Relaxed surfaces of SeMg2Te3Cd2 (P-4m2)

Miller indices refer to the conventional cell with roughly a = 4.5 Å, c = 12.6 Å. A slab's termination, or an adsorbate's site, needn't be the most stable one. Unless it was free, the lattice is the bulk crystal's, which may come from another functional.

A (100) slab (6 Cd, 6 Mg, 3 Se and 9 Te atoms), relaxed in r2SCAN+rVV10 with the first 8 atoms held:
24
Lattice="4.5138 0 0 0 12.5558 0 0 0 25.6645" pbc="T T F"
Se 0 0 11.704
Mg 2.257 1.32 11.704
Te 0 6.278 11.704
Cd 2.257 7.953 11.704
Te 2.257 2.925 13.961
Cd 0 4.603 13.961
Te 2.257 9.631 13.961
Mg 0 11.235 13.961
Te 0 6.092 6.885
Se 0 12.495 7.255
Mg 2.257 1.001 7.635
Cd 2.257 7.445 7.694
Cd 0 4.708 9.33
Te 2.257 9.6 9.428
Te 2.257 3.013 9.489
Mg 0 11.219 9.457
Se 0 0.078 16.114
Te 0 6.319 16.211
Mg 2.257 1.398 16.313
Cd 2.257 8.037 16.349
Mg 0 10.785 17.846
Cd 0 4.14 17.919
Te 2.257 2.769 18.714
Te 2.257 9.548 18.708

A (114) slab (10 Cd, 10 Mg, 5 Se and 15 Te atoms), relaxed in r2SCAN+rVV10:
40
Lattice="6.3835 0 0 0 17.9065 0 0 0 23.6872" pbc="T T F"
Te 3.227 6.688 6.931
Te 3.251 2.045 6.973
Te 3.259 11.322 7.273
Se 3.167 15.463 7.551
Cd 1.972 4.366 7.753
Cd 1.976 8.965 7.862
Mg 2.07 17.673 7.896
Mg 1.783 13.452 8.082
Cd 4.617 2.1 9.42
Cd 4.595 6.703 9.375
Te 6.244 4.405 9.542
Te 6.253 17.695 9.519
Te 6.233 8.998 9.639
Mg 4.708 15.375 9.577
Mg 4.609 11.269 9.688
Se 6.263 13.296 9.761
Te 3.11 2.126 11.844
Cd 1.464 4.433 11.85
Te 3.109 6.741 11.802
Se 3.084 11.08 11.844
Mg 1.48 13.153 11.815
Cd 1.464 17.726 11.838
Mg 1.48 9.006 11.872
Te 3.109 15.419 11.885
Se 6.263 8.863 13.926
Mg 4.609 10.891 14
Te 6.233 13.162 14.048
Mg 4.708 6.784 14.11
Te 6.244 17.754 14.146
Te 6.253 4.465 14.168
Cd 4.617 2.153 14.267
Cd 4.595 15.457 14.313
Mg 1.783 8.708 15.605
Mg 2.07 4.486 15.791
Cd 1.976 13.194 15.825
Cd 1.972 17.793 15.934
Se 3.167 6.696 16.136
Te 3.259 10.837 16.414
Te 3.251 2.208 16.714
Te 3.227 15.472 16.756

A (001) slab (4 Cd, 4 Mg, 2 Se and 6 Te atoms), relaxed in r2SCAN+rVV10 with the first 6 atoms held:
16
Lattice="6.3835 0 0 0 6.3835 0 0 0 26.9358" pbc="T T F"
Te 3.192 0 12.218
Te 0 3.192 12.218
Mg 4.788 1.596 13.823
Mg 1.596 4.788 13.823
Se 0 0 15.143
Se 3.192 3.192 15.143
Cd 4.788 1.596 8.703
Te 2.932 3.451 8.795
Te 0.259 6.124 8.795
Cd 1.596 1.596 10.516
Cd 4.788 4.788 10.516
Mg 1.596 1.596 16.481
Mg 4.788 4.788 16.481
Te 3.446 0.255 18.124
Te 6.129 2.937 18.124
Cd 1.596 4.788 18.253

A (201) slab (10 Cd, 10 Mg, 5 Se and 15 Te atoms), relaxed in r2SCAN+rVV10 with the first 15 atoms held:
40
Lattice="4.5138 0 0 0 25.5141 0 0 0 25.1897" pbc="T T F"
Cd 0 3.332 10.743
Te 0 17.738 11.039
Cd 2.257 19.387 11.336
Te 2.257 8.281 11.633
Mg 0 9.86 11.917
Se 0 23.917 12.15
Mg 2.257 25.217 12.384
Te 2.257 14.039 12.668
Cd 0 15.69 12.964
Te 0 4.582 13.261
Cd 2.257 6.23 13.557
Te 2.257 20.639 13.854
Mg 0 22.218 14.138
Se 0 10.761 14.371
Mg 2.257 12.06 14.605
Te 2.257 8.944 7.08
Te 2.257 14.705 7.947
Se 0 24.511 7.867
Mg 0 9.945 8.113
Mg 2.257 25.436 8.394
Te 0 5.194 8.687
Cd 2.257 6.782 8.931
Cd 0 15.896 8.964
Te 2.257 21.201 9.294
Mg 0 22.73 9.72
Mg 2.257 12.906 10.033
Se 0 11.615 10.068
Te 2.257 1.7 10.521
Te 2.257 0.922 14.917
Cd 2.257 18.34 15.234
Cd 0 2.56 15.257
Mg 0 8.454 15.277
Te 0 16.812 15.672
Te 2.257 7.387 16.324
Mg 2.257 24.121 16.368
Se 0 22.992 16.572
Cd 0 14.269 16.805
Cd 2.257 4.789 17.344
Te 2.257 12.828 17.302
Te 0 3.402 17.98
